Relaxed crystal structures

Ba2Eu2Cu2Ti2O11 (P4/mmm), relaxed in r2SCAN:
{"group": "P4/mmm", "cell": {"a": 3.888, "c": 15.724}, "sites": [["Ba", "2g", 0, 0, 0.2638], ["Eu", "1a", 0, 0, 0], ["Eu", "1b", 0, 0, 0.5], ["Cu", "2h", 0.5, 0.5, 0.3934], ["Ti", "2h", 0.5, 0.5, 0.1269], ["O", "1c", 0.5, 0.5, 0], ["O", "2h", 0.5, 0.5, 0.2458], ["O", "4i", 0, 0.5, 0.1163], ["O", "4i", 0, 0.5, 0.406]]}

Ba2PaTiO6 (Fm-3m), relaxed in r2SCAN:
{"group": "Fm-3m", "cell": {"a": 8.455}, "sites": [["Ba", "8c", 0.25, 0.25, 0.25], ["Ti", "4a", 0, 0, 0], ["Pa", "4b", 0.5, 0.5, 0.5], ["O", "24e", 0.2423, 0, 0]]}

Ba2Ti2Nb3O9 (P4/mmm), relaxed in r2SCAN:
{"group": "P4/mmm", "cell": {"a": 4.113, "c": 12.221}, "sites": [["Ba", "2h", 0.5, 0.5, 0.1735], ["Nb", "1a", 0, 0, 0], ["Ti", "2g", 0, 0, 0.3306], ["Nb", "2e", 0, 0.5, 0.5], ["O", "2f", 0, 0.5, 0], ["O", "2g", 0, 0, 0.1619], ["O", "4i", 0, 0.5, 0.328], ["O", "1d", 0.5, 0.5, 0.5]]}

Ba2Zr3Ti2O9 (P4/mmm), relaxed in r2SCAN:
{"group": "P4/mmm", "cell": {"a": 4.187, "c": 12.818}, "sites": [["Ba", "2h", 0.5, 0.5, 0.1673], ["Zr", "1a", 0, 0, 0], ["Zr", "2g", 0, 0, 0.3267], ["Ti", "2e", 0, 0.5, 0.5], ["O", "2f", 0, 0.5, 0], ["O", "2g", 0, 0, 0.164], ["O", "4i", 0, 0.5, 0.3321], ["O", "1d", 0.5, 0.5, 0.5]]}

Ba2Ti2Ta3O9 (P4/mmm), relaxed in r2SCAN:
{"group": "P4/mmm", "cell": {"a": 4.118, "c": 12.187}, "sites": [["Ba", "2h", 0.5, 0.5, 0.1765], ["Ta", "1a", 0, 0, 0], ["Ti", "2g", 0, 0, 0.3341], ["Ta", "2e", 0, 0.5, 0.5], ["O", "2f", 0, 0.5, 0], ["O", "2g", 0, 0, 0.1609], ["O", "4i", 0, 0.5, 0.3292], ["O", "1d", 0.5, 0.5, 0.5]]}

BaLaTi2O6 (Fm-3m), relaxed in r2SCAN:
{"group": "Fm-3m", "cell": {"a": 7.926}, "sites": [["Ba", "4a", 0, 0, 0], ["La", "4b", 0.5, 0.5, 0.5], ["Ti", "8c", 0.25, 0.25, 0.25], ["O", "24d", 0, 0.25, 0.25]]}

BaAcPaTiO6 (R3), relaxed in r2SCAN:
{"group": "R3", "cell": {"a": 6.083, "c": 14.199}, "sites": [["Ba", "3a", 0, 0, 0.25], ["Ac", "3a", 0, 0, 0.7665], ["Ti", "3a", 0, 0, 0.0032], ["Pa", "3a", 0, 0, 0.503], ["O", "9b", 0.5676, 0.0211, 0.2531], ["O", "9b", 0.4097, 0.9837, 0.7495]]}

BaPaTiTaO6 (P4/mmm), relaxed in r2SCAN:
{"group": "P4/mmm", "cell": {"a": 4.214, "c": 16.908}, "sites": [["Ba", "2h", 0.5, 0.5, 0.2661], ["Pa", "2g", 0, 0, 0.1261], ["Ti", "2g", 0, 0, 0.3776], ["Ta", "2e", 0, 0.5, 0.5], ["O", "1a", 0, 0, 0], ["O", "4i", 0, 0.5, 0.1483], ["O", "2g", 0, 0, 0.2626], ["O", "4i", 0, 0.5, 0.3787], ["O", "1d", 0.5, 0.5, 0.5]]}
